Relaxed structures: Pm-3m RbMnF3(100) on Amm2 BaTiO3(100)

1 cell of RbMnF3(100) on 2 of BaTiO3(100), with [01-1] along [010]; the film is strained by −4.3% and −4.6% in the plane and +4.9% along its normal. The learned potential PET-MAD placed the film on the substrate, for up to three pairs of terminations. DFT then relaxed up to 6 Å on each side of the interface, with the rest of the substrate held and the rest of the film rigid, and the same atoms of each slab alone.

The interface (10 Ba, 30 F, 10 Mn, 30 O, 10 Rb and 10 Ti atoms), relaxed in r2SCAN+rVV10:
100
Lattice="-4.0028 4.0134 0 -4.024 -4.0134 0 0 0 53.76" pbc="T T F"
O -3.867 -1.916 7.414
O -5.926 0.146 7.415
O -1.912 0.146 7.415
O -3.857 2.097 7.414
Ti -6.071 1.95 7.535
Ti -2.057 1.95 7.535
Ba -8.018 0.006 9.332
Ba -4.005 0.006 9.332
O -5.963 -1.945 9.414
O -5.952 2.068 9.414
Ti -2.073 -2.066 11.417
O -3.916 -1.949 11.4
O -5.96 0.1 11.401
O -1.947 0.1 11.401
Ti -2.062 1.947 11.417
O -3.906 2.064 11.4
Ba -4.019 -4.008 13.382
O -5.97 -1.952 13.382
O -1.957 -1.952 13.382
Ba -4.008 0.005 13.382
O -3.937 -1.958 15.367
Ti -2.053 -2.048 15.367
O -5.971 0.081 15.367
O -1.958 0.081 15.367
Ti -2.043 1.965 15.367
O -3.927 2.055 15.367
Ba -4.019 -4.008 17.353
O -5.97 -1.952 17.353
O -1.957 -1.952 17.353
Ba -4.008 0.005 17.353
O -3.937 -1.958 19.339
Ti -2.053 -2.048 19.339
O -5.971 0.081 19.339
O -1.958 0.081 19.339
Ti -2.043 1.965 19.339
O -3.927 2.055 19.339
Ba -4.018 -4.008 21.311
O -5.969 -1.951 21.317
O -1.956 -1.951 21.317
Ba -4.008 0.005 21.311
O -3.939 -1.958 23.324
O -5.971 0.079 23.324
O -1.958 0.079 23.324
Ti -6.054 1.966 23.322
Ti -2.041 1.966 23.322
O -3.929 2.055 23.324
Ba -4.011 -4.001 25.268
O -1.955 -1.95 25.256
O -5.968 -1.95 25.255
Ba -4 0.013 25.268
Mn -5.994 -1.976 27.34
Mn -1.981 -1.977 27.34
F -3.986 -1.98 27.448
F -5.992 0.032 27.449
F -1.979 0.031 27.448
F -3.977 2.034 27.448
Rb -3.991 -3.981 29.609
F -5.992 -1.974 29.563
F -1.978 -1.974 29.562
Rb -3.981 0.032 29.608
Mn -5.992 -1.974 31.746
Mn -1.978 -1.974 31.745
F -3.986 -1.974 31.755
F -5.986 0.032 31.755
F -1.974 0.034 31.755
F -3.974 2.04 31.755
Rb -3.99 -3.98 33.928
F -5.991 -1.973 33.928
F -1.978 -1.973 33.928
Rb -3.979 0.034 33.928
Mn -5.991 -1.973 36.131
F -3.984 -1.973 36.131
Mn -1.978 -1.973 36.131
F -5.986 0.034 36.131
F -1.973 0.034 36.131
F -3.974 2.04 36.131
Rb -3.99 -3.98 38.334
F -5.991 -1.973 38.334
F -1.978 -1.973 38.334
Rb -3.979 0.034 38.334
Mn -5.991 -1.973 40.537
F -3.984 -1.973 40.537
Mn -1.978 -1.973 40.537
F -5.986 0.034 40.537
F -1.973 0.034 40.537
F -3.974 2.04 40.537
F -5.991 -1.974 42.619
Rb -7.992 0.032 42.609
Rb -3.98 0.032 42.61
F -5.981 2.039 42.619
Mn -5.993 -1.973 44.711
F -3.986 -1.975 44.705
Mn -1.98 -1.973 44.711
F -5.989 0.033 44.704
F -1.975 0.033 44.704
F -3.976 2.036 44.705
F -5.994 -1.974 46.742
F -1.981 -1.975 46.744
Rb -3.993 -3.982 46.751
Rb -3.98 0.034 46.752

The strained slab of Pm-3m RbMnF3(100) alone (30 F, 10 Mn and 10 Rb atoms), relaxed in r2SCAN+rVV10:
50
Lattice="-4.0028 4.0134 0 -4.024 -4.0134 0 0 0 33.6" pbc="T T F"
F -3.984 -1.97 7.017
F -5.985 0.036 7.016
F -1.971 0.036 7.016
F -3.973 2.042 7.017
Mn -5.99 -1.971 7.064
Mn -1.977 -1.971 7.064
Rb -3.989 -3.977 9.159
F -5.99 -1.97 9.187
F -1.976 -1.97 9.187
Rb -3.978 0.036 9.159
Mn -5.989 -1.971 11.365
F -3.982 -1.97 11.36
Mn -1.976 -1.971 11.365
F -5.984 0.036 11.359
F -1.97 0.036 11.36
F -3.972 2.043 11.36
F -5.988 -1.971 13.535
Rb -7.99 0.036 13.535
Rb -3.976 0.036 13.535
F -5.978 2.043 13.535
Mn -5.988 -1.971 15.738
F -3.982 -1.971 15.738
F -5.983 0.036 15.738
F -1.97 0.036 15.738
Mn -5.978 2.043 15.738
F -3.971 2.043 15.738
F -5.988 -1.971 17.941
Rb -7.99 0.036 17.941
Rb -3.976 0.036 17.941
F -5.978 2.043 17.941
Mn -5.988 -1.971 20.144
F -3.982 -1.971 20.144
F -5.983 0.036 20.144
F -1.97 0.036 20.144
Mn -5.978 2.043 20.144
F -3.971 2.043 20.144
F -5.989 -1.972 22.226
Rb -7.99 0.034 22.216
Rb -3.977 0.034 22.217
F -5.978 2.041 22.226
Mn -5.99 -1.971 24.318
F -3.983 -1.973 24.312
Mn -1.977 -1.971 24.318
F -5.986 0.035 24.311
F -1.972 0.035 24.311
F -3.973 2.039 24.312
F -5.991 -1.972 26.349
F -1.978 -1.972 26.351
Rb -7.993 0.033 26.358
Rb -3.977 0.036 26.359

The interface (10 Ba, 30 F, 10 Mn, 30 O, 10 Rb and 10 Ti atoms), relaxed in r2SCAN+rVV10:
100
Lattice="-4.0028 4.0134 0 -4.024 -4.0134 0 0 0 53.76" pbc="T T F"
O -5.97 -1.949 7.36
O -1.956 -1.949 7.36
Ba -8.022 -0.003 7.407
Ba -4.009 -0.003 7.407
O -3.953 -1.967 9.267
O -5.979 0.068 9.267
O -1.966 0.068 9.267
Ti -6.043 1.973 9.252
O -3.942 2.046 9.267
Ti -2.029 1.973 9.252
O -5.971 -1.951 11.295
O -1.958 -1.951 11.295
Ba -8.021 0.003 11.303
Ba -4.007 0.003 11.303
O -3.937 -1.958 13.265
Ti -2.053 -2.048 13.265
O -5.971 0.081 13.265
O -1.958 0.081 13.265
Ti -2.043 1.965 13.265
O -3.927 2.055 13.265
Ba -4.019 -4.008 15.251
O -5.97 -1.952 15.251
O -1.957 -1.952 15.251
Ba -4.008 0.005 15.251
O -3.937 -1.958 17.237
Ti -2.053 -2.048 17.237
O -5.971 0.081 17.237
O -1.958 0.081 17.237
Ti -2.043 1.965 17.237
O -3.927 2.055 17.237
Ba -4.019 -4.008 19.222
O -5.97 -1.952 19.222
O -1.957 -1.952 19.222
Ba -4.008 0.005 19.222
O -3.928 -1.962 21.194
O -5.968 0.087 21.184
O -1.954 0.087 21.184
Ti -6.068 1.942 21.176
Ti -2.055 1.942 21.176
O -3.917 2.052 21.194
O -5.97 -1.949 23.16
O -1.957 -1.949 23.16
Ba -3.998 -0.021 23.215
Ba -3.988 3.993 23.215
O -5.968 0.122 25.055
O -1.955 0.123 25.056
Ti -6.026 1.881 25.051
Ti -2.013 1.881 25.051
O -3.941 -1.926 25.202
O -3.931 2.086 25.201
F -5.969 -1.843 27.099
F -1.956 -1.844 27.099
Mn -3.968 -1.693 27.363
Mn -3.957 2.32 27.363
F -3.967 -3.726 27.647
F -3.956 0.289 27.647
F -3.961 -1.736 29.534
Rb -5.964 0.267 29.55
F -3.951 2.278 29.537
Rb -1.95 0.267 29.55
F -3.966 -3.761 31.711
F -5.968 -1.757 31.683
Mn -3.961 -1.754 31.691
F -1.955 -1.757 31.683
F -3.956 0.252 31.711
Mn -3.95 2.26 31.69
F -3.961 -1.756 33.872
Rb -5.962 0.251 33.872
Rb -1.949 0.251 33.872
F -3.95 2.257 33.872
F -3.966 -3.763 36.075
F -5.968 -1.756 36.075
Mn -3.961 -1.756 36.075
F -1.954 -1.756 36.075
F -3.956 0.251 36.075
Mn -3.95 2.257 36.075
F -3.961 -1.756 38.279
Rb -5.962 0.251 38.279
Rb -1.949 0.251 38.279
F -3.95 2.257 38.279
F -3.966 -3.763 40.482
F -5.968 -1.756 40.482
Mn -3.961 -1.756 40.482
F -1.954 -1.756 40.482
F -3.956 0.251 40.482
Mn -3.95 2.257 40.482
F -3.961 -1.758 42.564
Rb -5.963 0.249 42.554
Rb -1.949 0.249 42.553
F -3.951 2.256 42.564
F -3.969 -3.763 44.649
F -5.969 -1.758 44.65
F -1.956 -1.76 44.65
F -3.958 0.25 44.649
Mn -3.963 -1.756 44.656
Mn -3.952 2.257 44.656
F -3.964 -1.758 46.689
Rb -1.952 0.248 46.696
Rb -5.963 0.251 46.697
F -3.953 2.256 46.687

The interface (10 Ba, 30 F, 10 Mn, 30 O, 10 Rb and 10 Ti atoms), relaxed in r2SCAN+rVV10:
100
Lattice="-4.0028 4.0134 0 -4.024 -4.0134 0 0 0 53.76" pbc="T T F"
O -5.97 -1.949 7.359
O -1.956 -1.949 7.359
Ba -8.022 -0.003 7.406
Ba -4.009 -0.003 7.406
O -3.953 -1.967 9.265
O -5.979 0.068 9.265
O -1.966 0.068 9.265
Ti -6.043 1.973 9.251
O -3.942 2.046 9.265
Ti -2.029 1.973 9.251
O -5.971 -1.951 11.293
O -1.958 -1.951 11.293
Ba -8.021 0.003 11.302
Ba -4.007 0.003 11.302
O -3.937 -1.958 13.264
Ti -2.053 -2.048 13.264
O -5.971 0.081 13.264
O -1.958 0.081 13.264
Ti -2.043 1.965 13.264
O -3.927 2.055 13.264
Ba -4.019 -4.008 15.249
O -5.97 -1.952 15.249
O -1.957 -1.952 15.249
Ba -4.008 0.005 15.249
O -3.937 -1.958 17.235
Ti -2.053 -2.048 17.235
O -5.971 0.081 17.235
O -1.958 0.081 17.235
Ti -2.043 1.965 17.235
O -3.927 2.055 17.235
Ba -4.019 -4.008 19.221
O -5.97 -1.952 19.221
O -1.957 -1.952 19.221
Ba -4.008 0.005 19.221
Ti -2.067 -2.062 21.192
O -3.926 -1.955 21.199
O -5.968 0.092 21.199
O -1.954 0.092 21.199
Ti -2.056 1.952 21.192
O -3.916 2.059 21.199
Ba -4.022 -4.012 23.219
O -5.963 -1.945 23.183
O -1.95 -1.945 23.183
Ba -4.012 0.002 23.219
Ti -2.077 -2.072 25.103
Ti -2.067 1.941 25.103
O -3.901 -1.941 25.155
O -5.954 0.118 25.155
O -1.94 0.118 25.155
O -3.89 2.072 25.155
F -5.953 -1.935 27.171
F -1.94 -1.935 27.171
Rb -3.983 -3.973 27.264
Rb -3.973 0.04 27.264
Mn -5.973 -1.955 29.384
F -3.966 -1.956 29.404
Mn -1.959 -1.955 29.384
F -5.972 0.052 29.404
F -1.956 0.052 29.403
F -3.955 2.054 29.403
Rb -7.973 0.053 31.548
Rb -3.96 0.053 31.548
F -5.971 -1.954 31.555
F -1.958 -1.954 31.555
Mn -5.971 -1.954 33.734
F -3.964 -1.954 33.734
F -5.966 0.053 33.734
F -1.953 0.053 33.734
Mn -5.961 2.06 33.734
F -3.954 2.06 33.734
F -5.971 -1.954 35.937
Rb -7.972 0.053 35.937
Rb -3.959 0.053 35.937
F -5.961 2.06 35.937
Mn -5.971 -1.954 38.14
F -3.964 -1.954 38.14
F -5.966 0.053 38.14
F -1.953 0.053 38.14
Mn -5.961 2.06 38.14
F -3.954 2.06 38.14
F -5.971 -1.954 40.343
Rb -7.972 0.053 40.343
Rb -3.959 0.053 40.343
F -5.961 2.06 40.343
Mn -5.973 -1.952 42.409
F -3.966 -1.955 42.425
Mn -1.959 -1.953 42.409
F -5.969 0.054 42.423
F -1.955 0.054 42.423
F -3.955 2.059 42.424
F -5.974 -1.955 44.489
F -1.96 -1.955 44.488
Rb -3.971 -3.959 44.556
Rb -3.959 0.053 44.558
Mn -5.974 -1.952 46.519
Mn -1.96 -1.952 46.519
F -3.966 -1.954 46.633
F -5.971 0.052 46.635
F -1.957 0.056 46.635
F -3.958 2.06 46.633

The strained slab of Pm-3m RbMnF3(100) alone (30 F, 10 Mn and 10 Rb atoms), relaxed in r2SCAN+rVV10:
50
Lattice="-4.0028 4.0134 0 -4.024 -4.0134 0 0 0 33.6" pbc="T T F"
F -5.969 -1.951 7.025
F -5.958 2.062 7.025
Rb -7.97 0.056 7.093
Rb -3.957 0.056 7.093
Mn -5.969 -1.951 9.161
F -3.962 -1.952 9.199
F -5.964 0.056 9.199
F -1.95 0.056 9.199
Mn -5.958 2.062 9.161
F -3.951 2.062 9.199
F -5.969 -1.951 11.32
Rb -7.97 0.055 11.34
Rb -3.957 0.055 11.34
F -5.958 2.062 11.32
Mn -5.969 -1.952 13.459
F -3.962 -1.952 13.459
F -5.964 0.055 13.459
F -1.95 0.055 13.459
Mn -5.959 2.062 13.459
F -3.952 2.062 13.459
F -5.969 -1.952 15.662
Rb -7.971 0.055 15.662
Rb -3.957 0.055 15.662
F -5.959 2.062 15.662
Mn -5.969 -1.952 17.865
F -3.962 -1.952 17.865
F -5.964 0.055 17.865
F -1.95 0.055 17.865
Mn -5.959 2.062 17.865
F -3.952 2.062 17.865
F -5.969 -1.952 20.068
Rb -7.971 0.055 20.068
Rb -3.957 0.055 20.068
F -5.959 2.062 20.068
Mn -5.971 -1.95 22.134
Mn -1.957 -1.95 22.134
F -5.967 0.056 22.148
F -1.953 0.056 22.149
F -3.954 2.061 22.15
F -3.964 -1.953 22.15
F -5.972 -1.953 24.214
F -1.958 -1.953 24.213
Rb -3.969 -3.957 24.282
Rb -3.957 0.055 24.283
Mn -5.972 -1.95 26.244
Mn -1.958 -1.95 26.244
F -3.964 -1.952 26.358
F -5.969 0.054 26.36
F -1.955 0.058 26.36
F -3.955 2.062 26.358
